Relaxed structures: P2/c MgWO4(110) on P43212 ZnP2(001)

2 cells of MgWO4(110) on 3 of ZnP2(001), with [001] along [100]; the film is strained by +3.3% and +2.5% in the plane and −2.6% along its normal. The learned potential PET-MAD placed the film on the substrate, for up to three pairs of terminations. DFT then relaxed up to 6 Å on each side of the interface, with the rest of the substrate held and the rest of the film rigid, and the same atoms of each slab alone.

The interface (24 Mg, 96 O, 48 P, 24 W and 24 Zn atoms), relaxed in r2SCAN+rVV10:
216
Lattice="5.0366 0 0 0 15.1099 0 0 0 53.76" pbc="T T F"
P 3.63 1.012 7.027
P 3.63 6.048 7.027
P 3.63 11.085 7.027
Zn 2.032 4.403 7.434
Zn 2.032 9.44 7.434
Zn 2.032 14.476 7.434
P 0.034 0.035 8.422
P 2.632 2.392 8.376
P 0.034 5.072 8.422
P 2.632 7.429 8.376
P 0.034 10.109 8.422
P 2.632 12.465 8.376
P 0.971 1.59 9.62
P 0.971 6.626 9.62
P 0.971 11.663 9.62
Zn 4.339 3.268 9.766
Zn 4.339 8.305 9.766
Zn 4.339 13.342 9.766
Zn 1.743 0.682 11.619
Zn 1.743 5.718 11.619
Zn 1.743 10.755 11.619
P 3.431 4.037 11.773
P 3.431 9.074 11.773
P 3.431 14.111 11.773
P 2.56 2.422 13.002
P 4.995 4.94 12.967
P 2.56 7.459 13.002
P 4.995 9.977 12.967
P 2.56 12.495 13.002
P 4.995 15.014 12.967
P 4.124 1.519 14.196
P 4.124 6.556 14.196
P 4.124 11.592 14.196
Zn 0.775 3.2 14.35
Zn 0.775 8.237 14.35
Zn 0.775 13.273 14.35
Zn 3.2 0.775 16.21
Zn 3.2 5.812 16.21
Zn 3.2 10.848 16.21
P 1.519 4.124 16.364
P 1.519 9.161 16.364
P 1.519 14.197 16.364
P 2.422 2.56 17.558
P 4.94 4.995 17.593
P 2.422 7.597 17.558
P 4.94 10.032 17.593
P 2.422 12.633 17.558
P 4.94 15.068 17.593
P 4.048 3.423 18.799
P 4.047 8.463 18.789
P 4.047 13.501 18.791
Zn 0.687 6.77 18.946
Zn 0.677 11.809 18.934
Zn 0.698 1.725 18.963
Zn 3.317 4.369 20.816
Zn 3.287 9.4 20.781
Zn 3.348 14.404 20.834
P 1.558 11.026 20.935
P 1.636 0.962 21.002
P 1.606 6.029 20.959
P 2.46 7.7 22.131
P 2.464 12.639 22.119
P 2.462 2.636 22.212
P 0.071 5.121 22.191
P 0.051 10.085 22.201
P 0.131 15.105 22.251
Zn 4.473 2.023 23.164
Zn 4.337 7.017 23.375
Zn 4.286 11.938 23.386
P 1.06 3.635 23.535
P 1.071 8.624 23.531
P 1.042 13.477 23.488
O 3.156 6.503 24.897
O 3.348 11.996 25.302
O 2.475 0.091 25.536
O 3.434 3.732 25.741
W 2.476 13.483 26.018
Mg 2.892 1.906 26.12
W 2.774 5.332 26.144
Mg 3.19 10.293 26.344
O 1.044 5.224 26.509
O 4.524 8.864 26.61
O 0.941 12.849 26.575
O 4.675 1.251 26.687
O 3.413 13.601 27.569
O 3.537 5.981 27.656
O 1.764 9.899 27.686
O 1.839 2.261 27.768
W 0.213 8.831 28.225
W 0.232 1.269 28.344
Mg 0.199 5.142 28.32
O 4.129 10.891 28.307
Mg 0.09 12.766 28.347
O 1.004 7.258 28.423
O 4.291 3.274 28.524
O 0.982 14.765 28.523
O 3.68 8.587 29.242
O 3.679 0.974 29.293
O 1.951 4.594 29.299
O 1.909 12.15 29.32
W 2.705 2.985 29.467
Mg 2.767 6.676 29.454
W 2.654 10.546 29.481
Mg 2.729 14.25 29.478
O 1.075 9.59 29.991
O 1.127 1.997 30.064
O 4.5 5.759 30.187
O 4.452 13.286 30.197
O 3.412 3.039 31.121
O 3.412 10.593 31.121
O 1.764 6.77 31.264
O 1.764 14.325 31.264
Mg 0.116 2.112 31.817
W 0.164 5.768 31.847
Mg 0.116 9.667 31.817
W 0.164 13.323 31.847
O 4.225 0.236 32
O 0.931 4.175 32
O 4.225 7.791 32
O 0.931 11.73 32
O 1.886 1.544 32.803
O 3.629 5.489 32.805
O 1.886 9.099 32.803
O 3.629 13.044 32.805
Mg 2.703 3.612 32.99
W 2.655 7.507 32.96
Mg 2.703 11.167 32.99
W 2.655 15.062 32.96
O 1.052 6.506 33.54
O 1.052 14.061 33.54
O 4.441 2.686 33.687
O 4.441 10.241 33.687
O 3.39 7.537 34.62
O 3.39 15.092 34.62
O 1.742 3.714 34.763
O 1.742 11.269 34.763
W 0.142 2.712 35.346
Mg 0.094 6.611 35.316
W 0.142 10.267 35.346
Mg 0.094 14.166 35.316
O 0.909 1.119 35.498
O 4.203 4.735 35.499
O 0.909 8.674 35.498
O 4.203 12.29 35.499
O 3.607 2.433 36.304
O 1.864 6.043 36.302
O 3.607 9.988 36.304
O 1.864 13.597 36.302
Mg 2.681 0.555 36.489
W 2.634 4.451 36.459
Mg 2.681 8.11 36.489
W 2.634 12.006 36.459
O 1.03 3.45 37.039
O 1.03 11.005 37.039
O 4.42 7.185 37.186
O 4.42 14.74 37.186
O 3.369 4.481 38.119
O 3.369 12.036 38.119
O 1.721 0.658 38.262
O 1.721 8.213 38.262
Mg 0.072 3.555 38.815
W 0.121 7.211 38.845
Mg 0.072 11.109 38.815
W 0.121 14.766 38.845
O 4.181 1.679 38.998
O 0.887 5.617 38.998
O 4.181 9.233 38.998
O 0.887 13.172 38.998
O 1.843 2.986 39.801
O 3.585 6.931 39.803
O 1.843 10.541 39.801
O 3.585 14.486 39.803
W 2.612 1.395 39.958
Mg 2.659 5.054 39.988
W 2.612 8.95 39.958
Mg 2.659 12.609 39.988
O 1.008 0.394 40.538
O 1.008 7.949 40.538
O 4.398 4.128 40.685
O 4.398 11.683 40.685
O 3.332 1.421 41.61
O 3.332 8.976 41.61
O 1.672 5.137 41.784
O 1.672 12.692 41.784
Mg 0.012 0.479 42.318
W 0.08 4.149 42.342
Mg 0.012 8.034 42.318
W 0.08 11.704 42.342
O 0.846 2.555 42.492
O 4.106 6.167 42.525
O 0.846 10.11 42.492
O 4.106 13.722 42.525
O 1.761 7.492 43.301
O 1.761 15.047 43.301
O 3.585 3.849 43.372
O 3.585 11.404 43.372
Mg 2.628 1.961 43.478
W 2.529 5.904 43.48
Mg 2.628 9.516 43.478
W 2.529 13.459 43.48
O 4.325 1.093 44.132
O 0.926 4.88 44.072
O 4.325 8.647 44.132
O 0.926 12.435 44.072
O 3.16 5.869 45.138
O 3.16 13.423 45.138
O 1.828 1.867 45.275
O 1.828 9.422 45.275
Mg 4.706 4.811 45.596
Mg 4.706 12.367 45.596
W 0.147 1.504 45.685
W 0.147 9.059 45.685
O 4.569 3.06 46.371
O 4.569 10.614 46.371
O 0.09 0.094 46.697
O 0.09 7.649 46.697

The strained slab of P2/c MgWO4(110) alone (24 Mg, 96 O and 24 W atoms), relaxed in r2SCAN+rVV10:
144
Lattice="5.0366 0 0 0 15.1099 0 0 0 35.84" pbc="T T F"
O 2.81 6.442 6.971
O 2.503 15.037 7.526
O 3.289 12.026 7.562
O 3.23 3.661 7.678
Mg 2.916 1.828 8.191
W 2.687 5.288 8.233
W 2.55 13.456 8.348
Mg 3.321 10.347 8.608
O 0.976 5.104 8.665
O 0.933 12.879 8.741
O 4.609 8.887 8.779
O 4.664 1.199 8.858
O 3.517 5.948 9.752
O 1.881 2.191 9.915
O 1.825 9.884 9.867
O 3.455 13.667 9.877
Mg 0.168 5.122 10.445
W 0.261 8.801 10.407
W 0.258 1.259 10.502
O 4.16 10.912 10.487
O 1.029 7.222 10.579
Mg 0.143 12.775 10.553
O 4.311 3.244 10.672
O 1.012 14.752 10.706
O 3.723 8.573 11.4
O 3.722 0.97 11.49
O 1.962 4.556 11.454
O 1.923 12.135 11.505
W 2.729 2.959 11.63
Mg 2.787 6.616 11.572
W 2.678 10.537 11.651
Mg 2.761 14.291 11.706
O 1.153 1.98 12.229
O 1.104 9.569 12.161
O 4.518 5.737 12.354
O 4.467 13.271 12.379
O 3.429 3.019 13.292
O 3.429 10.574 13.292
O 1.781 6.751 13.435
O 1.781 14.306 13.435
Mg 0.133 2.092 13.988
W 0.181 5.749 14.018
Mg 0.133 9.647 13.988
W 0.181 13.304 14.018
O 4.242 0.216 14.172
O 0.948 4.155 14.171
O 4.242 7.771 14.172
O 0.948 11.71 14.171
O 1.903 1.524 14.974
O 3.646 5.469 14.976
O 1.903 9.079 14.974
O 3.646 13.024 14.976
W 2.672 7.487 15.132
W 2.672 15.042 15.132
Mg 2.72 3.592 15.162
Mg 2.72 11.147 15.162
O 1.069 6.486 15.712
O 1.069 14.041 15.712
O 4.458 2.666 15.859
O 4.458 10.221 15.859
O 3.407 7.517 16.791
O 3.407 15.072 16.791
O 1.759 3.694 16.934
O 1.759 11.249 16.934
W 0.159 2.692 17.517
Mg 0.111 6.591 17.487
W 0.159 10.247 17.517
Mg 0.111 14.146 17.487
O 0.926 1.099 17.67
O 4.22 4.715 17.671
O 0.926 8.654 17.67
O 4.22 12.27 17.671
O 3.624 2.413 18.475
O 1.881 6.023 18.473
O 3.624 9.968 18.475
O 1.881 13.578 18.473
W 2.651 4.431 18.631
W 2.651 11.986 18.631
Mg 2.698 0.535 18.661
Mg 2.698 8.09 18.661
O 1.047 3.43 19.211
O 1.047 10.985 19.211
O 4.437 7.165 19.358
O 4.437 14.72 19.358
O 3.385 4.461 20.29
O 3.385 12.016 20.29
O 1.738 0.638 20.434
O 1.738 8.193 20.434
Mg 0.089 3.535 20.986
W 0.138 7.191 21.016
Mg 0.089 11.09 20.986
W 0.138 14.746 21.016
O 4.198 1.659 21.17
O 0.904 5.598 21.169
O 4.198 9.214 21.17
O 0.904 13.152 21.169
O 1.86 2.966 21.972
O 3.603 6.912 21.974
O 1.86 10.521 21.972
O 3.603 14.467 21.974
W 2.629 1.375 22.13
W 2.629 8.93 22.13
Mg 2.676 5.034 22.16
Mg 2.676 12.589 22.16
O 1.025 0.374 22.71
O 1.025 7.929 22.71
O 4.415 4.109 22.857
O 4.415 11.664 22.857
O 3.349 1.402 23.781
O 3.349 8.957 23.781
O 1.689 5.117 23.956
O 1.689 12.672 23.956
Mg 0.029 0.459 24.489
W 0.097 4.13 24.513
Mg 0.029 8.014 24.489
W 0.097 11.684 24.513
O 0.863 2.535 24.664
O 4.123 6.147 24.696
O 0.863 10.09 24.664
O 4.123 13.702 24.696
O 3.602 3.829 25.543
O 1.778 7.472 25.473
O 3.602 11.384 25.543
O 1.778 15.027 25.473
Mg 2.645 1.942 25.65
Mg 2.645 9.496 25.65
W 2.546 5.884 25.651
W 2.546 13.439 25.651
O 0.943 4.86 26.244
O 0.943 12.415 26.244
O 4.342 1.073 26.303
O 4.342 8.628 26.303
O 3.177 5.849 27.309
O 3.177 13.404 27.309
O 1.845 1.848 27.446
O 1.845 9.403 27.446
Mg 4.723 4.792 27.768
Mg 4.723 12.347 27.768
W 0.164 1.484 27.856
W 0.164 9.039 27.856
O 4.586 3.04 28.543
O 4.586 10.595 28.543
O 0.107 0.074 28.868
O 0.107 7.629 28.868

The interface (24 Mg, 96 O, 48 P, 24 W and 24 Zn atoms), relaxed in r2SCAN+rVV10:
216
Lattice="5.0366 0 0 0 15.1099 0 0 0 53.76" pbc="T T F"
P 3.63 1.012 6.775
P 3.63 6.048 6.775
P 3.63 11.085 6.775
Zn 2.032 4.403 7.183
Zn 2.032 9.44 7.183
Zn 2.032 14.476 7.183
P 2.632 2.392 8.125
P 2.632 7.429 8.125
P 2.632 12.465 8.125
P 0.034 0.035 8.17
P 0.034 5.072 8.17
P 0.034 10.109 8.17
P 0.971 1.59 9.368
P 0.971 6.626 9.368
P 0.971 11.663 9.368
Zn 4.339 3.268 9.515
Zn 4.339 8.305 9.515
Zn 4.339 13.342 9.515
Zn 1.743 0.682 11.367
Zn 1.743 5.718 11.367
Zn 1.743 10.755 11.367
P 3.431 4.037 11.521
P 3.431 9.074 11.521
P 3.431 14.111 11.521
P 4.995 4.94 12.716
P 4.995 9.977 12.716
P 4.995 15.014 12.716
P 2.56 2.422 12.75
P 2.56 7.459 12.75
P 2.56 12.495 12.75
P 4.124 1.519 13.944
P 4.124 6.556 13.944
P 4.124 11.592 13.944
Zn 0.775 3.2 14.098
Zn 0.775 8.237 14.098
Zn 0.775 13.273 14.098
Zn 3.2 0.775 15.959
Zn 3.2 5.812 15.959
Zn 3.2 10.848 15.959
P 1.519 4.124 16.113
P 1.519 9.161 16.113
P 1.519 14.197 16.113
P 2.422 2.56 17.307
P 4.94 4.995 17.342
P 2.422 7.597 17.307
P 4.94 10.032 17.342
P 2.422 12.633 17.307
P 4.94 15.068 17.342
P 4.064 3.403 18.516
P 4.034 8.471 18.538
P 4.023 13.522 18.582
Zn 0.707 1.7 18.735
Zn 0.668 6.794 18.652
Zn 0.676 11.832 18.698
Zn 3.289 4.332 20.482
Zn 3.288 9.432 20.53
P 1.621 6.017 20.601
P 1.609 11.116 20.734
Zn 3.31 14.413 20.691
P 1.562 0.95 20.808
P 0.079 5.067 21.784
P 2.453 2.66 21.899
P 2.413 7.663 21.852
P 0.071 10.123 21.878
P 0.041 0.08 22.133
P 2.438 12.69 22.076
Zn 4.423 7.051 22.754
Zn 4.364 2.112 23.16
P 1.071 3.709 23.194
P 1.035 8.616 23.208
Zn 4.339 11.893 23.194
P 1.001 13.614 23.442
O 3.632 10.783 24.816
O 3.554 2.746 24.929
O 1.287 1.819 26.009
O 1.395 9.491 25.965
W 2.916 10.439 26.358
W 2.805 2.865 26.488
O 2.142 4.574 26.614
O 3.822 8.49 26.645
O 3.797 0.762 26.728
O 2.176 12.101 26.678
Mg 2.783 14.11 26.679
Mg 2.835 6.708 26.805
O 1.022 7.142 27.365
O 1.034 14.57 27.435
O 4.436 3.111 27.485
O 4.535 10.711 27.451
W 0.367 1.148 27.6
W 0.433 8.857 27.651
Mg 0.444 4.829 27.833
Mg 0.483 12.451 27.828
O 1.978 2.151 28.27
O 1.982 9.728 28.31
O 3.774 5.922 28.378
O 3.755 13.466 28.378
O 4.813 1.104 29.33
O 4.781 8.668 29.321
O 1.491 4.927 29.495
O 1.492 12.476 29.509
Mg 3.097 2.049 29.965
Mg 3.095 9.622 30.003
W 3.085 5.928 30.085
W 3.086 13.489 30.075
O 4.075 3.927 30.204
O 2.314 7.524 30.196
O 4.077 11.474 30.208
O 2.318 15.082 30.197
O 1.365 2.616 31.026
O 4.659 6.226 31.028
O 1.365 10.171 31.026
O 4.659 13.781 31.028
Mg 0.549 0.548 31.213
W 0.596 4.207 31.183
Mg 0.549 8.103 31.213
W 0.596 11.762 31.183
O 2.2 5.209 31.763
O 2.2 12.763 31.763
O 3.847 1.474 31.91
O 3.847 9.029 31.91
O 4.898 4.177 32.843
O 4.898 11.732 32.843
O 1.509 0.446 32.986
O 1.509 8 32.986
Mg 3.158 5.104 33.539
Mg 3.158 12.659 33.539
W 3.109 1.448 33.569
W 3.109 9.002 33.569
O 2.342 3.041 33.721
O 4.085 6.98 33.722
O 2.342 10.596 33.721
O 4.085 14.535 33.722
O 4.681 1.727 34.527
O 1.387 5.672 34.525
O 4.681 9.282 34.527
O 1.387 13.227 34.525
Mg 0.571 3.604 34.712
W 0.618 7.264 34.682
Mg 0.571 11.159 34.712
W 0.618 14.819 34.682
O 2.222 0.71 35.262
O 2.222 8.265 35.262
O 3.869 4.53 35.409
O 3.869 12.085 35.409
O 4.92 7.234 36.342
O 4.92 14.789 36.342
O 1.531 3.502 36.485
O 1.531 11.057 36.485
Mg 3.179 0.605 37.038
Mg 3.179 8.16 37.038
W 3.131 4.504 37.068
W 3.131 12.059 37.068
O 4.107 2.481 37.221
O 2.364 6.097 37.221
O 4.107 10.036 37.221
O 2.364 13.652 37.221
O 1.409 1.173 38.024
O 4.703 4.783 38.026
O 1.409 8.728 38.024
O 4.703 12.338 38.026
W 0.64 2.765 38.181
Mg 0.592 6.661 38.211
W 0.64 10.32 38.181
Mg 0.592 14.216 38.211
O 2.244 3.766 38.761
O 2.244 11.321 38.761
O 3.89 0.031 38.908
O 3.89 7.586 38.908
O 4.941 2.735 39.841
O 4.941 10.29 39.841
O 1.553 6.558 39.984
O 1.553 14.113 39.984
Mg 3.201 3.661 40.537
Mg 3.201 11.216 40.537
W 3.153 0.005 40.567
W 3.153 7.56 40.567
O 2.386 1.599 40.719
O 4.129 5.537 40.72
O 2.386 9.153 40.719
O 4.129 13.092 40.72
O 4.709 0.292 41.532
O 1.441 4.242 41.546
O 4.709 7.847 41.532
O 1.441 11.797 41.546
W 0.664 5.83 41.657
W 0.664 13.385 41.657
Mg 0.663 2.155 41.773
Mg 0.663 9.71 41.773
O 2.261 6.833 42.24
O 2.261 14.388 42.24
O 4.012 3.103 42.431
O 4.012 10.658 42.431
O 4.994 5.851 43.34
O 4.994 13.406 43.34
O 1.796 2.042 43.441
O 1.796 9.597 43.441
Mg 3.242 6.898 43.95
Mg 3.242 14.453 43.95
W 3.327 2.93 44.114
W 3.327 10.485 44.114
O 4.263 1.058 44.333
O 4.263 8.613 44.333
O 2.732 4.657 44.369
O 2.732 12.211 44.369
Mg 0.908 5.084 44.899
Mg 0.908 12.639 44.899
O 4.968 3.309 45.089
O 1.553 7.157 45.122
O 4.968 10.864 45.089
O 1.553 14.712 45.122
W 0.843 1.311 45.434
W 0.843 8.866 45.434
O 2.358 2.313 45.797
O 2.358 9.868 45.797
O 0.162 1.106 46.974
O 0.162 8.661 46.974

The strained slab of P2/c MgWO4(110) alone (24 Mg, 96 O and 24 W atoms), relaxed in r2SCAN+rVV10:
144
Lattice="5.0366 0 0 0 15.1099 0 0 0 35.84" pbc="T T F"
O 3.614 3.099 6.817
O 3.614 10.654 6.816
O 1.407 1.893 7.979
O 1.407 9.449 7.979
W 2.925 2.89 8.351
W 2.926 10.445 8.351
O 3.832 0.915 8.701
O 2.221 4.598 8.665
O 3.832 8.47 8.701
O 2.221 12.153 8.665
Mg 2.861 6.686 8.874
Mg 2.861 14.24 8.874
O 1.04 7.124 9.417
O 1.04 14.679 9.417
O 4.55 3.156 9.459
O 4.55 10.711 9.459
W 0.443 1.297 9.674
W 0.443 8.852 9.675
Mg 0.532 4.872 9.836
Mg 0.532 12.427 9.836
O 1.97 2.184 10.347
O 1.97 9.739 10.347
O 3.812 5.921 10.446
O 3.812 13.476 10.446
O 4.796 1.113 11.357
O 4.796 8.668 11.357
O 1.511 4.933 11.546
O 1.511 12.488 11.546
Mg 3.109 2.065 12.017
Mg 3.109 9.62 12.017
W 3.104 5.935 12.129
W 3.104 13.49 12.129
O 2.329 7.527 12.24
O 2.329 15.082 12.24
O 4.093 3.923 12.257
O 4.093 11.477 12.257
O 1.383 2.619 13.071
O 4.676 6.229 13.072
O 1.383 10.174 13.071
O 4.676 13.784 13.072
W 0.614 4.211 13.228
W 0.614 11.766 13.228
Mg 0.566 0.552 13.258
Mg 0.566 8.107 13.258
O 2.217 5.212 13.808
O 2.217 12.767 13.808
O 3.864 1.477 13.955
O 3.864 9.032 13.955
O 4.915 4.181 14.888
O 4.915 11.736 14.888
O 1.526 0.449 15.031
O 1.526 8.004 15.031
W 3.126 1.451 15.614
Mg 3.175 5.107 15.584
W 3.126 9.006 15.614
Mg 3.175 12.662 15.584
O 2.36 3.044 15.766
O 4.103 6.983 15.767
O 2.36 10.599 15.766
O 4.103 14.538 15.767
O 4.698 1.73 16.572
O 1.405 5.676 16.57
O 4.698 9.285 16.572
O 1.405 13.231 16.57
W 0.635 7.267 16.727
W 0.635 14.822 16.727
Mg 0.588 3.608 16.757
Mg 0.588 11.163 16.757
O 2.239 0.713 17.307
O 2.239 8.268 17.307
O 3.886 4.533 17.454
O 3.886 12.088 17.454
O 4.937 7.237 18.387
O 4.937 14.792 18.387
O 1.548 3.505 18.53
O 1.548 11.06 18.53
Mg 3.196 0.609 19.083
W 3.148 4.507 19.113
Mg 3.196 8.164 19.083
W 3.148 12.062 19.113
O 4.124 2.485 19.266
O 2.381 6.101 19.265
O 4.124 10.04 19.266
O 2.381 13.656 19.265
O 1.426 1.177 20.069
O 4.72 4.787 20.07
O 1.426 8.732 20.069
O 4.72 12.342 20.07
W 0.657 2.768 20.226
W 0.657 10.323 20.226
Mg 0.61 6.664 20.256
Mg 0.61 14.219 20.256
O 2.261 3.769 20.806
O 2.261 11.324 20.806
O 3.908 0.035 20.953
O 3.908 7.59 20.953
O 4.959 2.738 21.886
O 4.959 10.293 21.886
O 1.57 6.561 22.029
O 1.57 14.116 22.029
W 3.17 0.008 22.612
Mg 3.218 3.665 22.582
W 3.17 7.563 22.612
Mg 3.218 11.22 22.582
O 2.403 1.602 22.764
O 4.146 5.541 22.765
O 2.403 9.157 22.764
O 4.146 13.096 22.765
O 4.727 0.295 23.576
O 1.458 4.246 23.591
O 4.727 7.85 23.576
O 1.458 11.8 23.591
W 0.682 5.834 23.702
W 0.682 13.389 23.702
Mg 0.68 2.158 23.818
Mg 0.68 9.713 23.818
O 2.278 6.837 24.285
O 2.278 14.391 24.285
O 4.029 3.106 24.476
O 4.029 10.661 24.476
O 5.011 5.855 25.385
O 5.011 13.41 25.385
O 1.813 2.046 25.486
O 1.813 9.6 25.486
Mg 3.259 6.901 25.995
Mg 3.259 14.456 25.995
W 3.344 2.933 26.159
W 3.344 10.488 26.159
O 4.28 1.062 26.378
O 2.75 4.66 26.414
O 4.28 8.617 26.378
O 2.75 12.215 26.414
Mg 0.925 5.088 26.944
Mg 0.925 12.643 26.944
O 4.985 3.313 27.134
O 4.985 10.868 27.134
O 1.57 7.16 27.167
O 1.57 14.715 27.167
W 0.861 1.314 27.479
W 0.861 8.869 27.479
O 2.376 2.316 27.842
O 2.376 9.871 27.842
O 0.179 1.109 29.018
O 0.179 8.664 29.018
